Relaxed structures from a DFT study of an adlayer of CH2CHCHCH2 on Ru(10-15)

They can include metastable forms and reference structures, such as a clean host or a free molecule. Learned potentials proposed many of the starting structures, and made any amorphous part.

A slab (C20H30Ru80), relaxed in rev-vdW-DF2 with the first 40 atoms held:
130
Lattice="12.5651 0 0 -1.1695 10.7792 0 0 0 25" pbc="T T F"
Ru 6.883 0.747 6
Ru 6.591 3.442 6
Ru 6.299 6.136 6
Ru 6.006 8.831 6
Ru 0.308 0.034 6.134
Ru 0.016 2.728 6.134
Ru -0.276 5.423 6.134
Ru -0.569 8.118 6.134
Ru 4.544 1.856 6.803
Ru 4.252 4.551 6.803
Ru 3.96 7.246 6.803
Ru 3.667 9.941 6.803
Ru 10.535 1.143 6.937
Ru 10.242 3.838 6.937
Ru 9.95 6.533 6.937
Ru 9.657 9.227 6.937
Ru 2.498 0.271 7.607
Ru 2.205 2.966 7.607
Ru 1.913 5.661 7.607
Ru 1.621 8.355 7.607
Ru 8.196 2.252 7.741
Ru 7.903 4.947 7.741
Ru 7.611 7.642 7.741
Ru 7.318 10.337 7.741
Ru 0.159 1.381 8.411
Ru -0.134 4.075 8.411
Ru -0.426 6.77 8.411
Ru -0.718 9.465 8.411
Ru 6.149 0.667 8.544
Ru 5.857 3.362 8.544
Ru 5.564 6.057 8.544
Ru 5.272 8.752 8.544
Ru 10.385 2.49 9.214
Ru 10.092 5.185 9.214
Ru 9.8 7.88 9.214
Ru 9.508 10.574 9.214
Ru 3.81 1.777 9.348
Ru 3.518 4.471 9.348
Ru 3.225 7.166 9.348
Ru 2.933 9.861 9.348
Ru 8.354 0.92 10.02
Ru 8.046 3.602 10
Ru 7.763 6.299 10.022
Ru 7.484 8.987 10.009
Ru 1.766 0.184 10.121
Ru 1.491 2.892 10.106
Ru 1.18 5.596 10.113
Ru 0.888 8.289 10.111
Ru 5.985 2.011 10.768
Ru 5.678 4.715 10.795
Ru 5.39 7.411 10.773
Ru 5.121 10.106 10.779
Ru 11.377 6.69 10.939
Ru 11.956 1.3 10.957
Ru 11.684 3.996 10.959
Ru 11.096 9.379 10.969
Ru 3.935 0.401 11.628
Ru 3.654 3.101 11.615
Ru 3.339 5.81 11.606
Ru 3.051 8.501 11.618
Ru 9.37 5.1 11.716
Ru 8.752 10.511 11.701
Ru 9.624 2.427 11.785
Ru 8.996 7.779 11.816
Ru 1.595 1.557 12.299
Ru 1.324 4.267 12.281
Ru 0.963 6.92 12.312
Ru 7.536 0.808 12.443
Ru 6.702 8.919 12.437
Ru 7.222 3.515 12.46
Ru 6.904 6.251 12.465
Ru 0.702 9.604 12.481
Ru 12.026 2.672 13.225
Ru 11.758 5.329 13.153
Ru 11.229 8.005 13.151
Ru 10.975 10.748 13.184
Ru 5.334 1.903 13.28
Ru 4.97 4.642 13.324
Ru 4.556 7.307 13.325
Ru 4.443 10.003 13.303
C 9.006 3.77 13.685
H 9.345 4.829 13.856
C 8.239 7.724 13.868
H 2.142 2.149 14.183
H 7.97 3.713 14.205
H 7.554 8.56 14.241
C 9.932 2.826 14.319
H 7.754 6.769 14.261
H 8.467 10.46 14.325
H 2.086 6.756 14.425
H 3.003 0.229 14.517
H 2.234 4.417 14.548
C 9.566 7.869 14.545
H 9.516 1.848 14.567
C 1.08 1.988 14.569
C 0.956 9.077 14.646
C 0.872 10.482 14.572
C 3.163 4.973 14.745
C 3.106 6.431 14.702
C 9.491 10.436 14.722
H 1.946 8.644 14.761
C 0.863 0.544 14.863
C 10.076 9.146 14.961
C 11.069 3.267 15.069
H 0.154 8.484 15.104
C 6.243 1.833 15.25
H 7.341 1.852 15.25
C 11.391 4.711 15.171
H 9.846 7.031 15.192
C 4.694 8.836 15.213
C 5.319 10.132 15.231
C 5.668 0.522 15.329
C 4.226 4.271 15.348
H 6.405 10.243 15.297
H 1.019 2.699 15.408
H 5.38 7.992 15.407
H 10.829 0.402 15.507
C 5.499 4.918 15.451
H 4.074 3.226 15.623
H 10.556 5.323 15.56
H 5.53 5.981 15.698
H 3.378 6.867 15.677
H 10.836 9.103 15.748
H 0.34 0.322 15.806
H 4.665 0.411 15.76
H -0.276 4.898 15.78
H 3.75 8.751 15.761
H 5.821 2.576 15.922
H 11.41 2.588 15.862
H 6.351 4.366 15.851

A slab (C20H30Ru80), relaxed in rev-vdW-DF2 with the first 40 atoms held:
130
Lattice="12.5651 0 0 -1.1695 10.7792 0 0 0 25" pbc="T T F"
Ru 6.883 0.747 6
Ru 6.591 3.442 6
Ru 6.299 6.136 6
Ru 6.006 8.831 6
Ru 0.308 0.034 6.134
Ru 0.016 2.728 6.134
Ru -0.276 5.423 6.134
Ru -0.569 8.118 6.134
Ru 4.544 1.856 6.803
Ru 4.252 4.551 6.803
Ru 3.96 7.246 6.803
Ru 3.667 9.941 6.803
Ru 10.535 1.143 6.937
Ru 10.242 3.838 6.937
Ru 9.95 6.533 6.937
Ru 9.657 9.227 6.937
Ru 2.498 0.271 7.607
Ru 2.205 2.966 7.607
Ru 1.913 5.661 7.607
Ru 1.621 8.355 7.607
Ru 8.196 2.252 7.741
Ru 7.903 4.947 7.741
Ru 7.611 7.642 7.741
Ru 7.318 10.337 7.741
Ru 0.159 1.381 8.411
Ru -0.134 4.075 8.411
Ru -0.426 6.77 8.411
Ru -0.718 9.465 8.411
Ru 6.149 0.667 8.544
Ru 5.857 3.362 8.544
Ru 5.564 6.057 8.544
Ru 5.272 8.752 8.544
Ru 10.385 2.49 9.214
Ru 10.092 5.185 9.214
Ru 9.8 7.88 9.214
Ru 9.508 10.574 9.214
Ru 3.81 1.777 9.348
Ru 3.518 4.471 9.348
Ru 3.225 7.166 9.348
Ru 2.933 9.861 9.348
Ru 8.338 0.9 10.003
Ru 8.055 3.604 10.016
Ru 7.753 6.296 10.017
Ru 7.467 8.979 10.014
Ru 1.771 0.201 10.116
Ru 1.484 2.881 10.123
Ru 1.185 5.584 10.118
Ru 0.887 8.276 10.118
Ru 6.005 2.013 10.799
Ru 5.689 4.696 10.775
Ru 5.4 7.41 10.769
Ru 5.126 10.101 10.769
Ru 11.977 1.296 10.936
Ru 11.682 4.018 10.967
Ru 11.395 6.7 10.967
Ru 11.104 9.381 10.986
Ru 3.939 0.429 11.617
Ru 3.643 3.075 11.608
Ru 3.342 5.846 11.587
Ru 3.06 8.511 11.627
Ru 9.636 2.395 11.688
Ru 9.345 5.083 11.745
Ru 9.062 7.821 11.727
Ru 8.757 10.491 11.694
Ru 1.583 1.541 12.308
Ru 1.323 4.194 12.327
Ru 1.041 6.944 12.302
Ru 0.757 9.645 12.315
Ru 7.575 0.824 12.439
Ru 7.274 3.497 12.467
Ru 6.89 6.168 12.55
Ru 6.634 8.912 12.53
Ru 11.844 2.665 13.115
Ru 11.719 5.37 13.195
Ru 11.448 8.062 13.194
Ru 11.076 10.776 13.187
Ru 5.408 1.939 13.332
Ru 4.799 4.605 13.313
Ru 4.632 7.314 13.284
Ru 4.299 9.965 13.318
H 9.548 5.235 13.682
H 9.239 7.774 13.713
C 8.393 5.132 13.847
C 8.142 7.632 14.027
H 1.954 3.849 14.32
H 8.229 4.196 14.42
C 2.782 4.584 14.425
H 2.477 5.624 14.48
C 7.799 6.307 14.461
C 7.499 8.826 14.517
H 9.758 0.663 14.682
H 8.161 9.68 14.664
C 10.746 1.083 14.886
C 10.833 2.514 14.979
H 9.873 3.038 14.957
C 0.587 0.618 15.141
H 7.133 0.183 15.179
C 6.214 0.782 15.209
H 0.811 1.689 15.177
C 3.864 4.145 15.222
C -0.05 5.268 15.229
H 0.727 7.731 15.244
C -0.275 8.165 15.199
C 4.975 0.063 15.304
C 11.794 0.189 15.274
C 6.322 2.199 15.309
C 11.246 5.885 15.331
C 4.721 6.505 15.301
C 11.149 7.333 15.329
H 6.769 8.693 15.323
H 4.044 0.64 15.373
H 7.34 2.591 15.372
H 0.83 5.892 15.372
H 7.209 6.188 15.37
C 3.782 9.422 15.374
H 1.409 0.007 15.514
C 4.916 5.071 15.477
H 2.815 8.935 15.521
H 3.89 3.12 15.587
H 0.092 4.253 15.59
H 3.698 6.837 15.562
H -0.324 9.15 15.642
H 10.38 5.319 15.681
H 10.217 7.766 15.707
H 10.364 9.993 15.689
H 11.51 2.889 15.755
H 5.468 7.11 15.831
H 4.621 8.934 15.871
H 5.625 2.702 15.977
H 5.797 4.715 16.018

A slab (C20H30Ru80), relaxed in rev-vdW-DF2 with the first 40 atoms held:
130
Lattice="12.5651 0 0 -1.1695 10.7792 0 0 0 25" pbc="T T F"
Ru 6.883 0.747 6
Ru 6.591 3.442 6
Ru 6.299 6.136 6
Ru 6.006 8.831 6
Ru 0.308 0.034 6.134
Ru 0.016 2.728 6.134
Ru -0.276 5.423 6.134
Ru -0.569 8.118 6.134
Ru 4.544 1.856 6.803
Ru 4.252 4.551 6.803
Ru 3.96 7.246 6.803
Ru 3.667 9.941 6.803
Ru 10.535 1.143 6.937
Ru 10.242 3.838 6.937
Ru 9.95 6.533 6.937
Ru 9.657 9.227 6.937
Ru 2.498 0.271 7.607
Ru 2.205 2.966 7.607
Ru 1.913 5.661 7.607
Ru 1.621 8.355 7.607
Ru 8.196 2.252 7.741
Ru 7.903 4.947 7.741
Ru 7.611 7.642 7.741
Ru 7.318 10.337 7.741
Ru 0.159 1.381 8.411
Ru -0.134 4.075 8.411
Ru -0.426 6.77 8.411
Ru -0.718 9.465 8.411
Ru 6.149 0.667 8.544
Ru 5.857 3.362 8.544
Ru 5.564 6.057 8.544
Ru 5.272 8.752 8.544
Ru 10.385 2.49 9.214
Ru 10.092 5.185 9.214
Ru 9.8 7.88 9.214
Ru 9.508 10.574 9.214
Ru 3.81 1.777 9.348
Ru 3.518 4.471 9.348
Ru 3.225 7.166 9.348
Ru 2.933 9.861 9.348
Ru 8.333 0.902 9.98
Ru 8.049 3.607 9.996
Ru 7.767 6.305 10.025
Ru 7.477 8.982 10.001
Ru 1.764 0.196 10.134
Ru 1.479 2.881 10.138
Ru 1.179 5.588 10.139
Ru 0.891 8.282 10.129
Ru 5.99 2.027 10.781
Ru 5.695 4.718 10.795
Ru 5.391 7.406 10.778
Ru 5.113 10.107 10.781
Ru 11.982 1.293 10.93
Ru 11.687 3.996 10.918
Ru 11.375 6.714 10.933
Ru 11.084 9.39 10.957
Ru 3.938 0.42 11.632
Ru 3.638 3.106 11.644
Ru 3.331 5.807 11.639
Ru 3.052 8.507 11.627
Ru 9.618 2.392 11.671
Ru 9.341 5.084 11.741
Ru 8.763 10.521 11.679
Ru 9.002 7.798 11.82
Ru 1.286 4.224 12.316
Ru 0.981 6.927 12.321
Ru 7.587 0.837 12.415
Ru 7.27 3.502 12.441
Ru 6.704 8.919 12.44
Ru 0.697 9.568 12.448
Ru 1.548 1.557 12.464
Ru 6.929 6.24 12.453
Ru 11.732 2.713 13.121
Ru 11.581 5.316 13.114
Ru 11.221 8.039 13.139
Ru 12.032 -0.001 13.164
Ru 5.382 1.943 13.271
Ru 5.042 4.661 13.329
Ru 4.557 7.342 13.326
Ru 4.478 10.026 13.299
H 8.823 4.472 13.777
C 8.325 7.819 13.897
H 7.588 8.624 14.239
C 9.846 4.634 14.252
H 7.893 6.852 14.281
C 1.311 10.241 14.444
H 2.391 10.439 14.439
H 8.422 10.654 14.407
C 2.161 1.945 14.542
H 2.239 6.56 14.527
C 1.636 0.627 14.567
H 3.251 2.068 14.595
C 9.636 8.044 14.59
C 0.887 8.892 14.577
C 10.419 3.345 14.739
C 3.286 6.393 14.812
H 1.672 8.167 14.763
C 9.451 10.62 14.781
H 7.741 1.771 14.871
H 2.645 4.296 14.872
C 3.508 4.954 14.941
H 0.635 0.494 15.019
C 6.666 1.95 15.041
H 1.582 2.731 15.021
H 9.682 5.386 15.044
C 10.076 9.355 15.006
H 9.774 2.524 15.069
C -0.243 4.849 15.108
H -0.044 8.663 15.109
C 11.762 3.47 15.202
C 5.368 10.257 15.217
C 5.894 0.764 15.277
H 0.837 4.911 15.284
C 5.907 5.132 15.339
H 9.935 7.242 15.277
C 4.646 9.02 15.268
H 6.461 10.246 15.265
H 10.839 0.624 15.515
C 4.692 4.401 15.475
H 5.898 6.215 15.484
H 5.269 8.145 15.502
H 6.853 4.671 15.635
H 6.502 2.814 15.679
H 3.519 6.937 15.741
H 4.937 0.842 15.812
H 11.82 5.589 15.762
H 3.668 8.995 15.762
H 10.845 9.342 15.787
H 12.191 2.718 15.88
H 4.672 3.38 15.86

A slab (C20H30Ru80), relaxed in rev-vdW-DF2 with the first 40 atoms held:
130
Lattice="12.5651 0 0 -1.1695 10.7792 0 0 0 25" pbc="T T F"
Ru 6.883 0.747 6
Ru 6.591 3.442 6
Ru 6.299 6.136 6
Ru 6.006 8.831 6
Ru 0.308 0.034 6.134
Ru 0.016 2.728 6.134
Ru -0.276 5.423 6.134
Ru -0.569 8.118 6.134
Ru 4.544 1.856 6.803
Ru 4.252 4.551 6.803
Ru 3.96 7.246 6.803
Ru 3.667 9.941 6.803
Ru 10.535 1.143 6.937
Ru 10.242 3.838 6.937
Ru 9.95 6.533 6.937
Ru 9.657 9.227 6.937
Ru 2.498 0.271 7.607
Ru 2.205 2.966 7.607
Ru 1.913 5.661 7.607
Ru 1.621 8.355 7.607
Ru 8.196 2.252 7.741
Ru 7.903 4.947 7.741
Ru 7.611 7.642 7.741
Ru 7.318 10.337 7.741
Ru 0.159 1.381 8.411
Ru -0.134 4.075 8.411
Ru -0.426 6.77 8.411
Ru -0.718 9.465 8.411
Ru 6.149 0.667 8.544
Ru 5.857 3.362 8.544
Ru 5.564 6.057 8.544
Ru 5.272 8.752 8.544
Ru 10.385 2.49 9.214
Ru 10.092 5.185 9.214
Ru 9.8 7.88 9.214
Ru 9.508 10.574 9.214
Ru 3.81 1.777 9.348
Ru 3.518 4.471 9.348
Ru 3.225 7.166 9.348
Ru 2.933 9.861 9.348
Ru 8.348 0.918 10.029
Ru 8.067 3.594 10.031
Ru 7.744 6.296 10.021
Ru 7.461 8.987 10.013
Ru 1.773 0.186 10.12
Ru 1.474 2.874 10.1
Ru 1.187 5.567 10.11
Ru 0.907 8.276 10.142
Ru 5.98 2.022 10.81
Ru 5.698 4.706 10.81
Ru 5.407 7.424 10.757
Ru 5.105 10.108 10.755
Ru 11.97 1.28 10.936
Ru 11.676 3.968 10.944
Ru 11.101 9.375 10.948
Ru 11.389 6.691 10.957
Ru 3.928 0.426 11.64
Ru 3.607 3.112 11.629
Ru 3.375 5.833 11.591
Ru 9.377 5.123 11.695
Ru 9.062 7.812 11.679
Ru 3.068 8.499 11.66
Ru 8.773 10.471 11.684
Ru 9.59 2.394 11.854
Ru 1.601 1.543 12.309
Ru 1.023 6.871 12.325
Ru 0.718 9.653 12.311
Ru 1.28 4.276 12.353
Ru 7.503 0.794 12.455
Ru 7.234 3.544 12.467
Ru 6.939 6.178 12.575
Ru 6.677 8.938 12.56
Ru 11.935 2.626 13.107
Ru 11.556 5.296 13.135
Ru 11.379 8.053 13.173
Ru 11.062 10.728 13.165
Ru 4.878 4.637 13.288
Ru 4.66 7.306 13.323
Ru 4.357 10.017 13.289
Ru 5.303 1.95 13.381
C 9.153 2.496 14.007
C 1.758 5.224 14.222
H 1.662 6.35 14.237
H 8.5 1.668 14.338
H 8.642 3.448 14.277
H 8.733 8.537 14.332
H 8.884 6.101 14.43
C 7.651 8.481 14.456
C 3.122 4.833 14.649
C 7.813 5.984 14.576
C 10.468 2.357 14.677
C 7.069 7.181 14.68
C 6.899 9.672 14.665
H 7.46 10.598 14.808
H 2.906 1.399 15.027
H 1.014 4.869 14.954
H 2.305 9.815 14.96
C 3.164 10.496 14.999
C 3.965 1.126 15.097
H 10.639 1.379 15.129
C 11.284 3.431 15.145
H 3.122 3.85 15.122
C 10.904 4.826 15.125
H 7.485 5.111 15.145
C -0.23 7.995 15.138
C 0.313 0.13 15.245
C 4.052 5.815 15.154
H 6.134 7.171 15.244
H 2.724 7.544 15.247
H 0.608 8.693 15.211
H 9.834 4.993 15.259
C 3.774 7.235 15.261
C 11.01 8.479 15.297
H 5.99 9.6 15.274
C 10.708 9.897 15.274
C 6.265 1.946 15.405
H 0.186 10.623 15.4
C 4.865 2.124 15.539
H 0.012 6.997 15.498
H 9.681 10.169 15.538
H 6.712 0.963 15.56
H 0.075 1.109 15.66
H 6.908 2.779 15.699
H 12.163 3.159 15.743
H 10.231 7.802 15.663
H 4.894 5.434 15.756
H 11.484 5.463 15.807
H 3.877 10.18 15.785
H 4.484 3.077 15.899
H 4.348 7.786 16.016

A slab (C24H36Ru80), relaxed in rev-vdW-DF2 with the first 40 atoms held:
140
Lattice="12.5651 0 0 -1.1695 10.7792 0 0 0 25" pbc="T T F"
Ru 6.883 0.747 6
Ru 6.591 3.442 6
Ru 6.299 6.136 6
Ru 6.006 8.831 6
Ru 0.308 0.034 6.134
Ru 0.016 2.728 6.134
Ru -0.276 5.423 6.134
Ru -0.569 8.118 6.134
Ru 4.544 1.856 6.803
Ru 4.252 4.551 6.803
Ru 3.96 7.246 6.803
Ru 3.667 9.941 6.803
Ru 10.535 1.143 6.937
Ru 10.242 3.838 6.937
Ru 9.95 6.533 6.937
Ru 9.657 9.227 6.937
Ru 2.498 0.271 7.607
Ru 2.205 2.966 7.607
Ru 1.913 5.661 7.607
Ru 1.621 8.355 7.607
Ru 8.196 2.252 7.741
Ru 7.903 4.947 7.741
Ru 7.611 7.642 7.741
Ru 7.318 10.337 7.741
Ru 0.159 1.381 8.411
Ru -0.134 4.075 8.411
Ru -0.426 6.77 8.411
Ru -0.718 9.465 8.411
Ru 6.149 0.667 8.544
Ru 5.857 3.362 8.544
Ru 5.564 6.057 8.544
Ru 5.272 8.752 8.544
Ru 10.385 2.49 9.214
Ru 10.092 5.185 9.214
Ru 9.8 7.88 9.214
Ru 9.508 10.574 9.214
Ru 3.81 1.777 9.348
Ru 3.518 4.471 9.348
Ru 3.225 7.166 9.348
Ru 2.933 9.861 9.348
Ru 8.367 0.906 10.034
Ru 8.057 3.602 10.013
Ru 7.744 6.29 9.999
Ru 7.469 9.012 10.014
Ru 1.769 0.194 10.115
Ru 1.476 2.872 10.118
Ru 1.192 5.582 10.115
Ru 0.883 8.271 10.102
Ru 5.976 2.025 10.803
Ru 5.688 4.717 10.773
Ru 5.407 7.405 10.769
Ru 5.091 10.115 10.777
Ru 11.948 1.295 10.937
Ru 11.669 3.989 10.94
Ru 11.391 6.692 10.914
Ru 11.094 9.383 10.951
Ru 3.931 0.426 11.634
Ru 3.641 3.125 11.627
Ru 3.041 8.513 11.597
Ru 9.366 5.139 11.684
Ru 3.357 5.798 11.654
Ru 9.063 7.768 11.669
Ru 9.589 2.413 11.816
Ru 8.731 10.472 11.848
Ru 1.289 4.234 12.292
Ru 0.721 9.64 12.299
Ru 1.565 1.545 12.366
Ru 0.98 6.903 12.356
Ru 7.509 0.818 12.454
Ru 7.214 3.6 12.493
Ru 6.981 6.296 12.477
Ru 6.578 8.965 12.508
Ru 11.628 5.356 13.121
Ru 11.907 2.648 13.174
Ru 4.665 7.332 13.218
Ru 11.378 8.003 13.153
Ru 11.065 10.698 13.158
Ru 5.372 1.954 13.339
Ru 4.945 4.684 13.349
Ru 4.276 9.996 13.334
C 9.63 2.731 13.965
C 8.748 10.071 14.031
C 8.661 3.814 14.182
H 9.07 4.827 14.222
H 9.51 9.282 14.235
H 8.879 7.235 14.283
C 1.935 2.072 14.433
H 10.6 3.148 14.44
C 7.797 7.052 14.374
C 7.415 9.602 14.444
H 9.373 1.817 14.517
H 2.683 2.864 14.461
C 1.249 7.036 14.501
H 10.162 0.213 14.573
H 2.166 7.619 14.593
C 7.003 8.25 14.621
C 7.363 3.634 14.72
H 2.343 1.149 14.868
H 1.381 6.029 14.921
H 2.074 9.711 14.87
H 4.188 1.21 15.011
C 6.741 2.362 15.017
C 0.618 2.453 14.968
H 2.864 4.713 14.98
C 0.054 7.748 14.983
H 6.782 10.339 14.954
C 4.882 0.343 15.099
H 7.445 1.524 15.13
C 4.604 5.978 15.084
H 7.604 6.246 15.098
H 3.943 6.89 15.093
H 6.88 4.514 15.155
C 11.344 5.594 15.222
H 6.095 8.141 15.23
C 3.105 9.827 15.222
C 0.126 0.011 15.267
C 12.289 1.389 15.301
C 3.906 4.741 15.319
C 11.412 7.053 15.26
H 0.183 8.739 15.415
H 0.023 10.609 15.431
H 0.507 3.399 15.506
H 10.414 5.181 15.633
H -0.348 5.095 15.671
H 5.496 6.153 15.697
H 5.671 0.522 15.829
H 11.35 1.64 15.805
H 10.599 7.601 15.754
H 10.885 10.096 15.825
H 6.065 2.429 15.874
C 3.489 8.934 16.318
H 3.616 2.942 16.491
C 4.178 3.883 16.466
H 2.798 8.105 16.503
C 4.555 9.038 17.138
H 5.298 9.834 17.054
C 5.001 4.156 17.497
H 5.562 5.09 17.568
H 4.706 8.315 17.94
H 5.124 3.447 18.316

A slab (C24H36Ru80), relaxed in rev-vdW-DF2 with the first 40 atoms held:
140
Lattice="12.5651 0 0 -1.1695 10.7792 0 0 0 25" pbc="T T F"
Ru 6.883 0.747 6
Ru 6.591 3.442 6
Ru 6.299 6.136 6
Ru 6.006 8.831 6
Ru 0.308 0.034 6.134
Ru 0.016 2.728 6.134
Ru -0.276 5.423 6.134
Ru -0.569 8.118 6.134
Ru 4.544 1.856 6.803
Ru 4.252 4.551 6.803
Ru 3.96 7.246 6.803
Ru 3.667 9.941 6.803
Ru 10.535 1.143 6.937
Ru 10.242 3.838 6.937
Ru 9.95 6.533 6.937
Ru 9.657 9.227 6.937
Ru 2.498 0.271 7.607
Ru 2.205 2.966 7.607
Ru 1.913 5.661 7.607
Ru 1.621 8.355 7.607
Ru 8.196 2.252 7.741
Ru 7.903 4.947 7.741
Ru 7.611 7.642 7.741
Ru 7.318 10.337 7.741
Ru 0.159 1.381 8.411
Ru -0.134 4.075 8.411
Ru -0.426 6.77 8.411
Ru -0.718 9.465 8.411
Ru 6.149 0.667 8.544
Ru 5.857 3.362 8.544
Ru 5.564 6.057 8.544
Ru 5.272 8.752 8.544
Ru 10.385 2.49 9.214
Ru 10.092 5.185 9.214
Ru 9.8 7.88 9.214
Ru 9.508 10.574 9.214
Ru 3.81 1.777 9.348
Ru 3.518 4.471 9.348
Ru 3.225 7.166 9.348
Ru 2.933 9.861 9.348
Ru 8.361 0.902 10.039
Ru 8.055 3.597 10.009
Ru 7.745 6.285 9.999
Ru 7.475 9.007 10.01
Ru 1.766 0.191 10.122
Ru 1.478 2.879 10.122
Ru 1.195 5.579 10.12
Ru 0.891 8.272 10.105
Ru 5.976 2.018 10.79
Ru 5.69 4.713 10.776
Ru 5.411 7.404 10.773
Ru 5.1 10.102 10.777
Ru 11.946 1.29 10.947
Ru 11.674 3.986 10.934
Ru 11.397 6.697 10.906
Ru 11.096 9.387 10.961
Ru 3.916 0.438 11.605
Ru 3.638 3.14 11.62
Ru 3.06 8.535 11.625
Ru 9.368 5.13 11.681
Ru 3.361 5.794 11.657
Ru 9.065 7.765 11.668
Ru 9.583 2.403 11.814
Ru 8.737 10.473 11.834
Ru 1.573 1.53 12.334
Ru 1.294 4.212 12.312
Ru 0.987 6.886 12.35
Ru 0.731 9.641 12.3
Ru 7.473 0.791 12.467
Ru 7.214 3.573 12.494
Ru 6.996 6.27 12.47
Ru 6.627 8.93 12.499
Ru 11.555 5.393 13.115
Ru 11.869 2.664 13.196
Ru 4.675 7.33 13.22
Ru 11.415 8.009 13.151
Ru 11.085 10.706 13.183
Ru 5.323 1.94 13.284
Ru 4.948 4.703 13.366
Ru 4.267 10.027 13.35
C 9.599 2.659 13.965
C 8.806 10.018 13.996
C 8.587 3.69 14.238
H 8.991 7.112 14.24
H 9.616 9.255 14.176
H 2.086 1.956 14.31
C 1.319 2.78 14.338
H 8.962 4.707 14.34
C 7.909 6.942 14.344
H 10.54 3.121 14.449
C 7.508 9.494 14.444
H 10.186 0.163 14.545
H 9.389 1.716 14.485
H 1.844 3.732 14.502
C 1.286 6.936 14.493
H 3.187 0.046 14.629
H 2.272 7.388 14.627
C 7.129 8.137 14.602
C 7.292 3.43 14.745
H 1.274 5.918 14.906
C 4.223 0.117 14.962
H 7.417 1.292 15.046
C 6.697 2.123 14.965
H 2.924 4.884 15.047
C 0.177 7.778 14.962
H 6.87 10.195 14.992
H 7.705 6.124 15.05
C 0.357 0.016 15.246
C 0.156 2.549 15.161
H 6.781 4.272 15.222
C 11.267 5.769 15.203
C 4.756 5.953 15.154
H 4.168 6.907 15.22
H 6.22 8.011 15.194
H 1.446 0.071 15.332
C 3.969 4.761 15.338
C 11.473 7.22 15.268
H 0.423 8.771 15.338
H 4.454 1.074 15.442
C 12.201 1.237 15.374
H 3.011 8.803 15.38
C 3.649 9.689 15.457
H 10.294 5.445 15.595
H -0.486 5.197 15.685
H 5.688 6.039 15.726
H 6.03 2.122 15.831
H -0.217 3.356 15.795
H 10.743 7.835 15.809
H 11.32 9.95 15.788
H 11.226 1.198 15.872
H 3.487 2.928 16.376
C 4.162 3.793 16.41
C 4.626 9.573 16.535
H 4.979 8.551 16.719
H 5.906 0.784 17.312
C 5.026 3.885 17.438
C 5.078 10.53 17.366
H 5.696 4.739 17.561
H 5.074 3.111 18.204
H 5.793 10.29 18.154
